Relaxed structures from a DFT study of these cases:
- a single Ti adatom on bare α-Al2O3(0001)
- a 2-atom Ti cluster on bare α-Al2O3(0001)
- a 3-atom Ti cluster on bare α-Al2O3(0001)
- a 4-atom Ti cluster on bare α-Al2O3(0001)
- a 5-atom Ti cluster on bare α-Al2O3(0001)
- a 6-atom Ti cluster on bare α-Al2O3(0001)

They can include metastable forms and reference structures, such as a clean host or a free molecule. Learned potentials proposed many of the starting structures, and made any amorphous part.

A slab (Al56O84Ti4, net moment 4 μB), relaxed in r2SCAN+rVV10 with the first 35 atoms held:
144
Lattice="12.5758 0 0 -6.2879 10.891 0 0 0 25.3" pbc="T T F"
Al 0.001 0 2
Al 8.085 1.556 2
Al 3.594 3.112 2
Al -0.897 4.668 2
Al 7.187 6.224 2
Al 2.696 7.78 2
Al -1.796 9.336 2
O 11.002 0.59 2.137
O 1.299 1.069 2.137
O 3.871 1.453 2.137
O 6.511 2.146 2.137
O 9.383 2.625 2.137
O -0.621 3.009 2.137
O 2.019 3.702 2.137
O 4.892 4.181 2.137
O 7.464 4.565 2.137
O -2.472 5.258 2.137
O 0.401 5.737 2.137
O 2.972 6.121 2.137
O 5.612 6.814 2.137
O -4.091 7.293 2.137
O -1.519 7.677 2.137
O 1.121 8.369 2.137
O 3.994 8.848 2.137
O 6.565 9.233 2.137
O -3.37 9.925 2.137
O -0.498 10.404 2.137
O 2.074 10.789 2.137
Al 5.39 1.038 3.002
Al 0.899 2.593 3.002
Al 8.984 4.149 3.002
Al 4.492 5.705 3.002
Al 0.001 7.261 3.002
Al -4.49 8.817 3.002
Al 3.594 10.373 3.002
Al 2.7 0.52 3.271
Al 10.776 2.078 3.29
Al 6.293 3.631 3.284
Al 1.794 5.191 3.277
Al -2.692 6.738 3.284
Al 5.384 8.295 3.288
Al 0.902 9.854 3.29
O 4.274 0.047 4.284
O 6.799 0.559 4.295
O 9.603 0.931 4.3
O -0.221 1.62 4.288
O 2.294 2.106 4.253
O 5.113 2.481 4.255
O 7.875 3.18 4.287
O 10.377 3.678 4.279
O 0.603 4.041 4.274
O 3.375 4.733 4.259
O 5.891 5.226 4.279
O 8.686 5.621 4.304
O -1.12 6.289 4.272
O 1.401 6.787 4.277
O 4.205 7.161 4.282
O 6.977 7.842 4.286
O -3.09 8.347 4.271
O -0.275 8.712 4.277
O 2.492 9.401 4.29
O 5.015 9.889 4.314
O -4.791 10.266 4.282
Al 3.601 3.108 5.08
Al -0.001 0.021 5.194
Al 8.095 1.567 5.202
Al -0.913 4.675 5.168
Al 7.161 6.214 5.208
Al 2.692 7.781 5.182
Al -1.769 9.319 5.174
Al -4.489 8.809 5.483
Al 5.425 1.024 5.614
Al 0.866 2.599 5.596
Al 8.977 4.157 5.606
Al 4.503 5.709 5.615
Al 0.003 7.272 5.614
Al 3.596 10.366 5.615
O 3.86 1.662 6.39
O 2.203 3.573 6.411
O 4.698 4.057 6.429
O 0.213 5.621 6.43
O 2.961 6.316 6.444
O 8.374 0.099 6.512
O 11.21 0.469 6.51
O 1.121 0.967 6.455
O 6.688 2.05 6.481
O 9.202 2.543 6.509
O -0.623 3.234 6.48
O 7.468 4.792 6.5
O -2.302 5.16 6.486
O 5.799 6.704 6.458
O -1.52 7.896 6.452
O 1.312 8.244 6.499
O 3.823 8.743 6.511
O -3.252 9.794 6.484
O -0.699 10.282 6.478
O 8.306 7.301 6.555
O 6.687 9.404 6.601
Al 2.719 0.54 7.293
Al 1.784 5.163 7.284
Al 10.81 2.098 7.527
Al 6.249 3.632 7.513
Al -2.662 6.748 7.527
Al 0.884 9.846 7.535
Al 3.599 3.098 7.579
Al 5.348 8.23 7.572
Al 0.006 0.056 7.824
Al 8.045 1.548 7.792
Al -0.883 4.68 7.754
Al 7.113 6.185 7.836
Al 2.692 7.739 7.778
Al -1.745 9.312 7.773
Al -4.528 8.763 8.081
O 4.108 0.026 8.548
O 6.897 0.461 8.635
O 9.607 1.141 8.64
O 2.502 1.991 8.625
O 5.017 2.666 8.619
O 0.685 4.242 8.584
O 3.166 4.588 8.583
O 5.958 5.098 8.619
O 8.696 5.798 8.623
O -1.252 6.213 8.601
O 1.54 6.591 8.627
O 4.184 7.256 8.632
O 6.774 7.742 8.629
O -2.943 8.274 8.591
O -4.7 10.46 8.631
O -0.309 1.597 8.658
O 7.657 3.084 8.653
O -2.001 3.582 8.651
O -0.264 8.872 8.655
O 2.295 9.272 8.659
O 5.17 9.799 8.651
Al 8.978 4.141 8.773
Al 3.581 10.365 8.789
Al -0.018 7.257 9.204
Al 5.406 1.053 9.331
Al 0.928 2.631 9.363
Al 4.468 5.67 9.361
Ti 2.828 0.366 10.106
Ti 1.79 5.151 10.147
Ti 3.53 3.057 10.259
Ti 4.341 1.481 11.984

A slab (Al56O84Ti4, net moment 2 μB), relaxed in PBEsol with the first 35 atoms held:
144
Lattice="12.5758 0 0 -6.2879 10.891 0 0 0 25.3" pbc="T T F"
Al 0.001 0 2
Al 8.085 1.556 2
Al 3.594 3.112 2
Al -0.897 4.668 2
Al 7.187 6.224 2
Al 2.696 7.78 2
Al -1.796 9.336 2
O 11.002 0.59 2.137
O 1.299 1.069 2.137
O 3.871 1.453 2.137
O 6.511 2.146 2.137
O 9.383 2.625 2.137
O -0.621 3.009 2.137
O 2.019 3.702 2.137
O 4.892 4.181 2.137
O 7.464 4.565 2.137
O -2.472 5.258 2.137
O 0.401 5.737 2.137
O 2.972 6.121 2.137
O 5.612 6.814 2.137
O -4.091 7.293 2.137
O -1.519 7.677 2.137
O 1.121 8.369 2.137
O 3.994 8.848 2.137
O 6.565 9.233 2.137
O -3.37 9.925 2.137
O -0.498 10.404 2.137
O 2.074 10.789 2.137
Al 5.39 1.038 3.002
Al 0.899 2.593 3.002
Al 8.984 4.149 3.002
Al 4.492 5.705 3.002
Al 0.001 7.261 3.002
Al -4.49 8.817 3.002
Al 3.594 10.373 3.002
Al 2.696 0.524 3.299
Al 10.779 2.069 3.293
Al 6.288 3.63 3.302
Al 1.804 5.188 3.289
Al -2.698 6.74 3.285
Al 5.386 8.299 3.298
Al 0.903 9.856 3.299
O 4.259 0.053 4.317
O 6.788 0.558 4.306
O 9.6 0.927 4.294
O -0.215 1.618 4.287
O 2.304 2.114 4.292
O 5.104 2.481 4.299
O 7.862 3.174 4.305
O 10.369 3.664 4.262
O 0.62 4.044 4.264
O 3.38 4.734 4.291
O 5.886 5.218 4.292
O 8.683 5.612 4.299
O -1.118 6.299 4.261
O 1.403 6.789 4.284
O 4.21 7.16 4.29
O 6.975 7.84 4.284
O -3.089 8.35 4.293
O -0.277 8.717 4.293
O 2.487 9.403 4.289
O 5.013 9.892 4.31
O -4.776 10.264 4.294
Al -0.904 4.662 5.076
Al 0.008 0.017 5.219
Al 8.093 1.546 5.212
Al 3.599 3.116 5.194
Al 7.157 6.213 5.199
Al 2.704 7.789 5.186
Al -1.776 9.327 5.198
Al -4.503 8.821 5.516
Al 5.387 1.045 5.621
Al 0.903 2.575 5.622
Al 8.951 4.133 5.629
Al 4.498 5.702 5.635
Al 0.021 7.285 5.609
Al 3.604 10.369 5.611
O -0.632 3.231 6.429
O -2.29 5.169 6.405
O 0.209 5.634 6.423
O 8.387 0.096 6.524
O 11.191 0.474 6.514
O 1.114 0.958 6.478
O 3.871 1.655 6.525
O 6.68 2.047 6.532
O 9.21 2.518 6.487
O 2.195 3.609 6.466
O 4.687 4.083 6.524
O 7.463 4.807 6.519
O 2.956 6.337 6.472
O 5.8 6.705 6.48
O 8.308 7.254 6.518
O -1.519 7.883 6.46
O 1.32 8.25 6.495
O 3.82 8.75 6.51
O -0.705 10.299 6.505
O 6.64 9.397 6.558
O -3.278 9.731 6.626
Al 1.782 5.198 7.328
Al -2.685 6.723 7.335
Al 10.804 2.089 7.504
Al 0.906 9.834 7.526
Al 2.666 0.571 7.581
Al 6.287 3.66 7.569
Al -0.907 4.664 7.567
Al 5.379 8.269 7.551
Al 8.101 1.612 7.816
Al 3.565 3.133 7.801
Al 7.151 6.2 7.826
Al 2.678 7.755 7.793
Al -1.751 9.306 7.834
Al 0.013 0.061 7.854
Al -4.479 8.846 8.181
O -0.357 1.619 8.643
O -2.013 3.632 8.596
O 0.58 4.277 8.615
O 8.763 5.807 8.649
O -1.283 6.151 8.623
O 4.197 7.321 8.642
O 6.823 7.757 8.632
O -0.237 8.857 8.617
O 6.982 0.455 8.662
O 9.63 1.175 8.674
O 2.425 2.057 8.659
O 5.09 2.724 8.694
O 7.729 3.147 8.677
O 3.115 4.687 8.678
O 6.014 5.136 8.708
O 1.498 6.613 8.684
O -2.908 8.138 8.678
O 2.292 9.276 8.68
O 5.17 9.791 8.658
Al 3.584 10.381 8.735
O -4.756 10.482 8.668
O -2.188 10.848 8.671
Al 5.395 1.052 8.764
Al 4.466 5.718 9.224
Al 0.915 2.598 9.367
Al 8.995 4.149 9.359
Al -0.027 7.325 9.428
Ti -0.981 4.552 10.201
Ti 1.653 5.238 10.209
Ti -2.558 6.547 10.182
Ti -0.273 6.193 11.836

A slab (Al56O84Ti4, net moment 2 μB), relaxed in rev-vdW-DF2 with the first 35 atoms held:
144
Lattice="12.5758 0 0 -6.2879 10.891 0 0 0 25.3" pbc="T T F"
Al 0.001 0 2
Al 8.085 1.556 2
Al 3.594 3.112 2
Al -0.897 4.668 2
Al 7.187 6.224 2
Al 2.696 7.78 2
Al -1.796 9.336 2
O 11.002 0.59 2.137
O 1.299 1.069 2.137
O 3.871 1.453 2.137
O 6.511 2.146 2.137
O 9.383 2.625 2.137
O -0.621 3.009 2.137
O 2.019 3.702 2.137
O 4.892 4.181 2.137
O 7.464 4.565 2.137
O -2.472 5.258 2.137
O 0.401 5.737 2.137
O 2.972 6.121 2.137
O 5.612 6.814 2.137
O -4.091 7.293 2.137
O -1.519 7.677 2.137
O 1.121 8.369 2.137
O 3.994 8.848 2.137
O 6.565 9.233 2.137
O -3.37 9.925 2.137
O -0.498 10.404 2.137
O 2.074 10.789 2.137
Al 5.39 1.038 3.002
Al 0.899 2.593 3.002
Al 8.984 4.149 3.002
Al 4.492 5.705 3.002
Al 0.001 7.261 3.002
Al -4.49 8.817 3.002
Al 3.594 10.373 3.002
Al 2.696 0.524 3.307
Al 10.778 2.069 3.301
Al 6.288 3.629 3.31
Al 1.804 5.188 3.297
Al -2.698 6.74 3.293
Al 5.386 8.299 3.307
Al 0.904 9.857 3.306
O 4.257 0.052 4.325
O 6.787 0.556 4.313
O 9.599 0.929 4.303
O -0.216 1.619 4.296
O 2.304 2.114 4.301
O 5.103 2.483 4.308
O 7.863 3.174 4.314
O 10.372 3.665 4.273
O 0.619 4.047 4.276
O 3.379 4.732 4.301
O 5.888 5.217 4.301
O 8.685 5.613 4.308
O -1.118 6.297 4.272
O 1.404 6.788 4.295
O 4.21 7.16 4.299
O 6.975 7.84 4.296
O -3.088 8.349 4.304
O -0.277 8.717 4.302
O 2.485 9.402 4.299
O 5.013 9.892 4.319
O -4.777 10.266 4.307
Al -0.904 4.662 5.095
Al 0.005 0.018 5.23
Al 8.09 1.545 5.222
Al 3.598 3.113 5.207
Al 7.159 6.213 5.211
Al 2.707 7.789 5.199
Al -1.774 9.328 5.208
Al -4.504 8.822 5.537
Al 5.386 1.046 5.643
Al 0.902 2.577 5.637
Al 8.954 4.131 5.643
Al 4.499 5.7 5.649
Al 0.022 7.284 5.624
Al 3.602 10.37 5.634
O -2.289 5.168 6.429
O 0.211 5.636 6.45
O 8.376 0.098 6.537
O 11.192 0.478 6.53
O 1.116 0.96 6.495
O 3.865 1.657 6.538
O 6.682 2.048 6.545
O 9.214 2.518 6.509
O -0.63 3.231 6.455
O 2.192 3.61 6.488
O 4.691 4.081 6.543
O 7.465 4.803 6.536
O 2.958 6.334 6.492
O 5.799 6.705 6.498
O 8.311 7.249 6.536
O -1.519 7.881 6.479
O 1.319 8.253 6.516
O 3.821 8.746 6.525
O -0.704 10.296 6.52
O 6.633 9.399 6.579
O -3.279 9.739 6.649
Al 1.784 5.198 7.353
Al -2.683 6.721 7.358
Al 10.802 2.089 7.525
Al 0.906 9.837 7.543
Al 2.667 0.576 7.597
Al 6.289 3.653 7.583
Al -0.905 4.665 7.601
Al 5.376 8.269 7.566
Al 8.099 1.606 7.835
Al 3.567 3.134 7.824
Al 7.156 6.197 7.846
Al 2.681 7.757 7.815
Al 0.007 0.062 7.87
Al -1.75 9.311 7.851
Al -4.478 8.851 8.241
O -2.017 3.635 8.631
O -0.239 8.861 8.645
O 6.976 0.458 8.694
O 9.625 1.168 8.706
O -0.362 1.615 8.674
O 2.424 2.062 8.685
O 5.09 2.717 8.723
O 7.728 3.139 8.701
O 0.581 4.27 8.655
O 3.126 4.691 8.707
O 6.018 5.133 8.73
O 8.765 5.8 8.675
O -1.276 6.157 8.658
O 1.5 6.618 8.712
O 4.198 7.318 8.67
O 6.823 7.755 8.658
O -2.906 8.144 8.707
O 2.297 9.28 8.71
O 5.166 9.794 8.688
O -4.761 10.491 8.696
O -2.184 10.851 8.703
Al 5.394 1.05 8.882
Al 3.586 10.38 8.859
Al 4.478 5.719 9.269
Al 0.913 2.587 9.405
Al 8.985 4.142 9.397
Al -0.022 7.331 9.458
Ti -2.575 6.552 10.235
Ti -0.983 4.544 10.26
Ti 1.668 5.241 10.253
Ti -0.254 6.205 11.899

A slab (Al56O84Ti5, net moment 4 μB), relaxed in r2SCAN+rVV10 with the first 35 atoms held:
145
Lattice="12.5758 0 0 -6.2879 10.891 0 0 0 25.3" pbc="T T F"
Al 0.001 0 2
Al 8.085 1.556 2
Al 3.594 3.112 2
Al -0.897 4.668 2
Al 7.187 6.224 2
Al 2.696 7.78 2
Al -1.796 9.336 2
O 11.002 0.59 2.137
O 1.299 1.069 2.137
O 3.871 1.453 2.137
O 6.511 2.146 2.137
O 9.383 2.625 2.137
O -0.621 3.009 2.137
O 2.019 3.702 2.137
O 4.892 4.181 2.137
O 7.464 4.565 2.137
O -2.472 5.258 2.137
O 0.401 5.737 2.137
O 2.972 6.121 2.137
O 5.612 6.814 2.137
O -4.091 7.293 2.137
O -1.519 7.677 2.137
O 1.121 8.369 2.137
O 3.994 8.848 2.137
O 6.565 9.233 2.137
O -3.37 9.925 2.137
O -0.498 10.404 2.137
O 2.074 10.789 2.137
Al 5.39 1.038 3.002
Al 0.899 2.593 3.002
Al 8.984 4.149 3.002
Al 4.492 5.705 3.002
Al 0.001 7.261 3.002
Al -4.49 8.817 3.002
Al 3.594 10.373 3.002
Al 2.692 0.516 3.28
Al 10.781 2.072 3.281
Al 6.288 3.634 3.286
Al 1.799 5.191 3.289
Al -2.692 6.742 3.285
Al 5.388 8.3 3.294
Al 0.904 9.849 3.275
O 4.274 0.07 4.259
O 6.787 0.563 4.26
O 9.6 0.945 4.269
O -0.21 1.617 4.276
O 2.302 2.128 4.281
O 5.111 2.492 4.281
O 7.88 3.179 4.274
O 10.401 3.673 4.297
O 0.612 4.039 4.283
O 3.374 4.716 4.302
O 5.916 5.221 4.318
O 8.686 5.592 4.299
O -1.121 6.278 4.284
O 1.404 6.776 4.275
O 4.213 7.142 4.288
O 6.964 7.853 4.294
O -3.104 8.336 4.256
O -0.286 8.711 4.254
O 2.487 9.395 4.273
O 4.991 9.895 4.285
O -4.791 10.284 4.298
Al 8.083 1.549 5.118
Al -1.803 9.325 5.086
Al 12.547 0 5.204
Al 3.613 3.103 5.187
Al -0.881 4.678 5.217
Al 7.194 6.258 5.209
Al 2.7 7.772 5.178
Al 0.892 2.599 5.505
Al 9.004 4.144 5.54
Al 5.395 1.054 5.6
Al 4.497 5.708 5.622
Al -0.004 7.242 5.614
Al -4.522 8.821 5.629
Al 3.614 10.352 5.625
O 8.35 0.113 6.407
O 3.862 1.658 6.442
O 6.71 2.034 6.45
O -1.532 7.91 6.423
O 1.297 8.267 6.422
O -3.182 9.839 6.405
O -0.675 10.308 6.417
O 11.175 0.492 6.47
O 1.119 1.042 6.513
O 9.208 2.545 6.491
O -0.546 3.175 6.529
O 4.697 4.067 6.49
O -2.318 5.128 6.512
O 0.205 5.62 6.452
O 2.972 6.317 6.494
O 5.816 6.686 6.519
O 8.304 7.194 6.472
O 3.804 8.728 6.484
O 6.555 9.483 6.508
O 2.122 3.522 6.592
O 7.583 4.676 6.634
Al 2.702 0.495 7.343
Al 0.907 9.84 7.3
Al 10.773 2.045 7.548
Al 6.263 3.582 7.539
Al -2.672 6.793 7.525
Al 8.084 1.515 7.632
Al 1.763 5.244 7.554
Al 5.377 8.347 7.575
Al -1.793 9.348 7.583
Al 3.626 3.084 7.803
Al -0.896 4.727 7.846
Al 7.196 6.315 7.842
Al 2.674 7.791 7.769
Al 6.234 10.857 7.835
Al 0.897 2.618 8.17
Al 8.924 4.19 8.295
O 6.948 0.449 8.623
O 9.536 1.104 8.631
O -0.375 1.538 8.614
O 2.463 1.943 8.649
O 5.129 2.607 8.589
O 10.502 3.577 8.576
O 0.627 4.251 8.628
O 3.209 4.628 8.64
O 6.075 5.117 8.645
O 8.73 5.858 8.64
O -1.25 6.287 8.6
O 1.511 6.731 8.609
O -2.888 8.326 8.612
O -0.301 8.959 8.588
O 2.249 9.354 8.569
O -4.721 10.474 8.614
O -2.168 10.845 8.603
O 7.72 2.983 8.697
O 4.199 7.362 8.653
O 6.838 7.851 8.67
O 5.061 9.823 8.681
Al 4.495 5.705 8.834
Al 5.374 1.073 9.413
Al 0.001 7.262 9.351
Al -4.452 8.843 9.353
Al 3.531 10.382 9.367
Ti 2.768 0.426 10.213
Ti 0.884 9.853 10.162
Ti 7.974 1.394 10.345
Ti -1.787 9.33 10.275
Ti 5.562 0.182 11.838

A slab (Al56O84Ti5, net moment 6 μB), relaxed in r2SCAN+rVV10 with the first 35 atoms held:
145
Lattice="12.5758 0 0 -6.2879 10.891 0 0 0 25.3" pbc="T T F"
Al 0.001 0 2
Al 8.085 1.556 2
Al 3.594 3.112 2
Al -0.897 4.668 2
Al 7.187 6.224 2
Al 2.696 7.78 2
Al -1.796 9.336 2
O 11.002 0.59 2.137
O 1.299 1.069 2.137
O 3.871 1.453 2.137
O 6.511 2.146 2.137
O 9.383 2.625 2.137
O -0.621 3.009 2.137
O 2.019 3.702 2.137
O 4.892 4.181 2.137
O 7.464 4.565 2.137
O -2.472 5.258 2.137
O 0.401 5.737 2.137
O 2.972 6.121 2.137
O 5.612 6.814 2.137
O -4.091 7.293 2.137
O -1.519 7.677 2.137
O 1.121 8.369 2.137
O 3.994 8.848 2.137
O 6.565 9.233 2.137
O -3.37 9.925 2.137
O -0.498 10.404 2.137
O 2.074 10.789 2.137
Al 5.39 1.038 3.002
Al 0.899 2.593 3.002
Al 8.984 4.149 3.002
Al 4.492 5.705 3.002
Al 0.001 7.261 3.002
Al -4.49 8.817 3.002
Al 3.594 10.373 3.002
Al 2.701 0.52 3.282
Al 10.775 2.079 3.278
Al 6.291 3.626 3.286
Al 1.792 5.184 3.287
Al -2.692 6.742 3.29
Al 5.395 8.297 3.273
Al 0.895 9.857 3.288
O 4.281 0.068 4.284
O 6.785 0.567 4.279
O 9.588 0.931 4.276
O -0.219 1.623 4.259
O 2.299 2.116 4.277
O 5.094 2.507 4.301
O 7.865 3.176 4.278
O 10.384 3.674 4.281
O 0.611 4.048 4.282
O 3.382 4.731 4.286
O 5.893 5.234 4.274
O 8.707 5.6 4.279
O -1.104 6.289 4.288
O 1.421 6.777 4.307
O 4.193 7.153 4.283
O 6.968 7.825 4.288
O -3.085 8.336 4.293
O -0.281 8.711 4.295
O 2.475 9.403 4.284
O 4.989 9.887 4.255
O -4.768 10.26 4.254
Al -6.279 10.888 5.073
Al 8.072 1.561 5.174
Al 3.571 3.106 5.204
Al -0.901 4.671 5.181
Al 7.213 6.204 5.182
Al 2.693 7.803 5.185
Al -1.788 9.345 5.198
Al 4.494 5.693 5.494
Al 5.388 1.047 5.6
Al 0.908 2.601 5.61
Al 8.984 4.156 5.619
Al -0.001 7.255 5.609
Al -4.46 8.799 5.613
Al 3.565 10.38 5.599
O 11.185 0.473 6.417
O 1.108 0.945 6.419
O 9.205 2.506 6.447
O 3.822 8.746 6.449
O 6.552 9.438 6.392
O 8.364 0.129 6.476
O 3.873 1.677 6.494
O 6.683 2.044 6.487
O -0.629 3.206 6.453
O 2.203 3.592 6.458
O 4.708 4.171 6.545
O 7.463 4.782 6.455
O -2.284 5.134 6.498
O 0.225 5.634 6.5
O 5.729 6.678 6.494
O 8.276 7.171 6.488
O -1.513 7.878 6.507
O 1.323 8.246 6.489
O -3.192 9.829 6.47
O -0.68 10.322 6.502
O 3.09 6.294 6.6
Al 10.774 2.061 7.311
Al 5.416 8.313 7.31
Al 2.669 0.524 7.481
Al 6.324 3.632 7.525
Al -2.717 6.732 7.535
Al 0.92 9.874 7.507
Al 1.761 5.135 7.551
Al 6.289 10.88 7.56
Al 8.114 1.559 7.766
Al 3.531 3.082 7.826
Al -0.911 4.639 7.774
Al 7.227 6.203 7.794
Al 2.696 7.833 7.807
Al -1.843 9.324 7.788
Al 4.457 5.675 8.128
O 6.983 0.466 8.647
O 9.685 1.113 8.633
O -0.387 1.476 8.592
O 2.368 1.987 8.62
O 5.102 2.682 8.621
O 7.737 3.094 8.604
O 10.535 3.486 8.643
O 0.591 4.186 8.624
O 3.178 4.635 8.626
O 6.038 5.144 8.591
O 1.573 6.69 8.636
O 4.278 7.378 8.636
O 6.775 7.791 8.591
O -2.989 8.236 8.635
O -0.284 8.922 8.632
O 2.355 9.374 8.601
O 5.203 9.805 8.626
O -4.841 10.429 8.578
O -2.226 10.867 8.639
O 8.716 5.754 8.66
O -1.301 6.169 8.655
Al 5.389 1.026 8.763
Al -0.012 7.259 8.787
Al 8.971 4.137 9.208
Al 0.885 2.615 9.313
Al -4.488 8.806 9.32
Al 3.577 10.354 9.376
Ti 0.204 0.019 10.215
Ti 10.79 1.982 10.192
Ti 5.402 8.364 10.162
Ti 4.643 10.529 11.906
Ti 7.006 9.169 12.018

A slab (Al56O84Ti5, net moment 6 μB), relaxed in r2SCAN+rVV10 with the first 35 atoms held:
145
Lattice="12.5758 0 0 -6.2879 10.891 0 0 0 25.3" pbc="T T F"
Al 0.001 0 2
Al 8.085 1.556 2
Al 3.594 3.112 2
Al -0.897 4.668 2
Al 7.187 6.224 2
Al 2.696 7.78 2
Al -1.796 9.336 2
O 11.002 0.59 2.137
O 1.299 1.069 2.137
O 3.871 1.453 2.137
O 6.511 2.146 2.137
O 9.383 2.625 2.137
O -0.621 3.009 2.137
O 2.019 3.702 2.137
O 4.892 4.181 2.137
O 7.464 4.565 2.137
O -2.472 5.258 2.137
O 0.401 5.737 2.137
O 2.972 6.121 2.137
O 5.612 6.814 2.137
O -4.091 7.293 2.137
O -1.519 7.677 2.137
O 1.121 8.369 2.137
O 3.994 8.848 2.137
O 6.565 9.233 2.137
O -3.37 9.925 2.137
O -0.498 10.404 2.137
O 2.074 10.789 2.137
Al 5.39 1.038 3.002
Al 0.899 2.593 3.002
Al 8.984 4.149 3.002
Al 4.492 5.705 3.002
Al 0.001 7.261 3.002
Al -4.49 8.817 3.002
Al 3.594 10.373 3.002
Al 2.688 0.52 3.286
Al 10.786 2.074 3.288
Al 6.291 3.638 3.288
Al 1.796 5.181 3.277
Al -2.698 6.74 3.288
Al 5.397 8.302 3.283
Al 0.898 9.851 3.273
O 4.281 0.057 4.283
O 6.793 0.573 4.291
O 9.603 0.934 4.282
O -0.206 1.622 4.278
O 2.321 2.111 4.29
O 5.105 2.486 4.289
O 7.849 3.159 4.314
O 10.37 3.666 4.287
O 0.611 4.041 4.276
O 3.384 4.733 4.268
O 5.898 5.228 4.291
O 8.685 5.594 4.294
O -1.121 6.286 4.287
O 1.393 6.785 4.253
O 4.216 7.157 4.256
O 6.974 7.843 4.283
O -3.098 8.332 4.277
O -0.298 8.726 4.288
O 2.475 9.408 4.257
O 5 9.901 4.284
O -4.776 10.265 4.278
Al 2.702 7.783 5.075
Al 0.014 0.007 5.193
Al 8.12 1.54 5.185
Al 3.598 3.137 5.181
Al -0.904 4.65 5.174
Al 7.184 6.236 5.201
Al -1.832 9.319 5.183
Al 5.381 1.038 5.5
Al 0.891 2.574 5.618
Al 8.964 4.153 5.611
Al 4.52 5.706 5.612
Al -0.029 7.255 5.596
Al -4.506 8.818 5.599
Al 3.633 10.384 5.617
O 2.218 3.587 6.442
O 0.229 5.631 6.439
O 2.956 6.332 6.392
O 1.305 8.254 6.41
O 3.802 8.733 6.425
O 8.365 0.106 6.452
O 11.2 0.508 6.466
O 1.124 0.954 6.468
O 3.945 1.62 6.538
O 9.165 2.519 6.5
O -0.613 3.237 6.487
O 4.687 4.084 6.477
O 7.45 4.767 6.518
O -2.304 5.153 6.486
O 5.787 6.727 6.478
O 8.297 7.207 6.505
O -1.511 7.924 6.478
O 6.567 9.441 6.492
O -3.199 9.807 6.48
O -0.664 10.358 6.506
O 6.58 1.95 6.632
Al 1.808 5.181 7.296
Al 0.932 9.82 7.319
Al 2.667 0.519 7.523
Al 10.805 2.064 7.525
Al -2.679 6.749 7.507
Al 5.366 8.328 7.494
Al 6.24 3.693 7.58
Al 2.701 7.759 7.566
Al 12.546 0.023 7.788
Al 8.132 1.536 7.818
Al 3.573 3.155 7.799
Al -0.886 4.697 7.76
Al 7.138 6.237 7.795
Al -1.791 9.318 7.788
Al 5.391 1.093 8.135
O 9.631 1.082 8.634
O -0.363 1.567 8.647
O 2.429 2.036 8.587
O 5.086 2.714 8.638
O -2.009 3.581 8.636
O 0.675 4.276 8.62
O 3.16 4.719 8.612
O 8.691 5.821 8.643
O -1.238 6.247 8.579
O 1.598 6.693 8.608
O 4.134 7.348 8.602
O -0.202 8.885 8.618
O 2.31 9.269 8.58
O 5.095 9.808 8.596
O -4.784 10.476 8.649
O -2.149 10.874 8.584
O 6.949 0.384 8.655
O 7.689 3.077 8.656
O 5.986 5.173 8.662
O 6.75 7.767 8.654
O -2.914 8.236 8.662
Al 8.984 4.162 8.787
Al -4.504 8.816 8.773
Al 0.911 2.598 9.164
Al 4.482 5.732 9.348
Al 3.613 10.384 9.324
Al -0.016 7.229 9.355
Ti 1.798 5.249 10.187
Ti 2.82 7.806 10.239
Ti 0.894 9.781 10.168
Ti 0.99 7.396 11.932
Ti 3.404 6.061 12.03
